Relaxed structures from a DFT study of the reaction Cl* + H* → HCl(g) (recombinative desorption) with one atom from each of two neighbouring top atoms that aren't dimerised (SiH-Cl and SiH-H) on otherwise H-covered Si(001)-2×1, strained by −3.0% in its plane

They can include metastable forms and reference structures, such as a clean host or a free molecule. Learned potentials proposed many of the starting structures, and made any amorphous part.

A slab (H48Si112), relaxed in r2SCAN+rVV10 with the first 64 atoms held:
160
Lattice="14.9135 0 0 0 14.9135 0 0 0 25" pbc="T T F"
H 1.864 0.753 6
H 5.593 0.753 6
H 9.321 0.753 6
H 13.049 0.753 6
H 1.864 2.975 6
H 5.593 2.975 6
H 9.321 2.975 6
H 13.049 2.975 6
H 1.864 4.482 6
H 5.593 4.482 6
H 9.321 4.482 6
H 13.049 4.482 6
H 1.864 6.704 6
H 5.593 6.704 6
H 9.321 6.704 6
H 13.049 6.704 6
H 1.864 8.21 6
H 5.593 8.21 6
H 9.321 8.21 6
H 13.049 8.21 6
H 1.864 10.432 6
H 5.593 10.432 6
H 9.321 10.432 6
H 13.049 10.432 6
H 1.864 11.938 6
H 5.593 11.938 6
H 9.321 11.938 6
H 13.049 11.938 6
H 1.864 14.16 6
H 5.593 14.16 6
H 9.321 14.16 6
H 13.049 14.16 6
Si 1.864 1.864 6.993
Si 5.593 1.864 6.993
Si 9.321 1.864 6.993
Si 13.049 1.864 6.993
Si 1.864 5.593 6.993
Si 5.593 5.593 6.993
Si 9.321 5.593 6.993
Si 13.049 5.593 6.993
Si 1.864 9.321 6.993
Si 5.593 9.321 6.993
Si 9.321 9.321 6.993
Si 13.049 9.321 6.993
Si 1.864 13.049 6.993
Si 5.593 13.049 6.993
Si 9.321 13.049 6.993
Si 13.049 13.049 6.993
Si 0 1.864 8.38
Si 3.728 1.864 8.38
Si 7.457 1.864 8.38
Si 11.185 1.864 8.38
Si 0 5.593 8.38
Si 3.728 5.593 8.38
Si 7.457 5.593 8.38
Si 11.185 5.593 8.38
Si 0 9.321 8.38
Si 3.728 9.321 8.38
Si 7.457 9.321 8.38
Si 11.185 9.321 8.38
Si 0 13.049 8.38
Si 3.728 13.049 8.38
Si 7.457 13.049 8.38
Si 11.185 13.049 8.38
Si 3.76 0 9.768
Si 7.425 0 9.768
Si 11.217 0 9.767
Si 14.882 0 9.767
Si 3.76 3.728 9.767
Si 7.425 3.728 9.767
Si 11.217 3.728 9.768
Si 14.882 3.729 9.768
Si 3.76 7.457 9.768
Si 7.425 7.457 9.768
Si 11.217 7.457 9.768
Si 14.882 7.457 9.768
Si 3.76 11.185 9.768
Si 7.425 11.185 9.768
Si 11.217 11.185 9.768
Si 14.882 11.185 9.768
Si 1.864 0 11.082
Si 9.321 0 11.082
Si 1.864 3.729 11.082
Si 9.321 3.728 11.082
Si 1.864 7.457 11.082
Si 9.321 7.457 11.082
Si 1.864 11.185 11.082
Si 9.321 11.185 11.082
Si 5.593 0 11.229
Si 13.049 0 11.229
Si 5.593 3.728 11.229
Si 13.049 3.728 11.229
Si 5.593 7.457 11.229
Si 13.049 7.457 11.229
Si 5.593 11.185 11.229
Si 13.049 11.185 11.229
Si 1.864 1.864 12.435
Si 9.321 1.864 12.436
Si 1.864 5.593 12.436
Si 9.321 5.593 12.435
Si 1.864 9.321 12.435
Si 9.321 9.321 12.436
Si 1.864 13.049 12.436
Si 9.321 13.049 12.435
Si 5.592 1.864 12.653
Si 13.049 1.864 12.652
Si 5.593 5.592 12.652
Si 13.049 5.593 12.652
Si 5.592 9.321 12.653
Si 13.049 9.321 12.652
Si 5.593 13.049 12.652
Si 13.049 13.049 12.652
Si 0.089 1.864 13.939
Si 3.639 1.864 13.939
Si 7.546 1.864 13.94
Si 11.096 1.864 13.939
Si 0.089 5.593 13.939
Si 3.639 5.592 13.939
Si 7.546 5.592 13.939
Si 11.096 5.593 13.939
Si 0.089 9.321 13.939
Si 3.639 9.321 13.939
Si 7.546 9.321 13.94
Si 11.095 9.321 13.939
Si 0.09 13.049 13.939
Si 3.639 13.049 13.94
Si 7.546 13.049 13.939
Si 11.096 13.049 13.939
Si 0.667 0 15.204
Si 3.062 0 15.204
Si 8.123 0 15.203
Si 10.519 0 15.203
Si 0.666 3.728 15.203
Si 3.061 3.728 15.204
Si 8.124 3.729 15.204
Si 10.519 3.729 15.203
Si 0.666 7.457 15.203
Si 3.062 7.457 15.204
Si 8.123 7.456 15.204
Si 10.519 7.457 15.204
Si 0.667 11.185 15.204
Si 3.062 11.185 15.204
Si 8.123 11.186 15.204
Si 10.519 11.185 15.204
H 0.087 0 16.579
H 3.641 0.001 16.579
H 7.545 -0.001 16.579
H 11.097 0.001 16.579
H 0.086 3.728 16.578
H 3.641 3.728 16.579
H 7.545 3.729 16.579
H 11.098 3.729 16.578
H 0.087 7.456 16.579
H 3.641 7.458 16.579
H 7.545 7.455 16.579
H 11.097 7.456 16.579
H 0.087 11.184 16.579
H 3.641 11.185 16.579
H 7.544 11.186 16.579
H 11.098 11.186 16.579
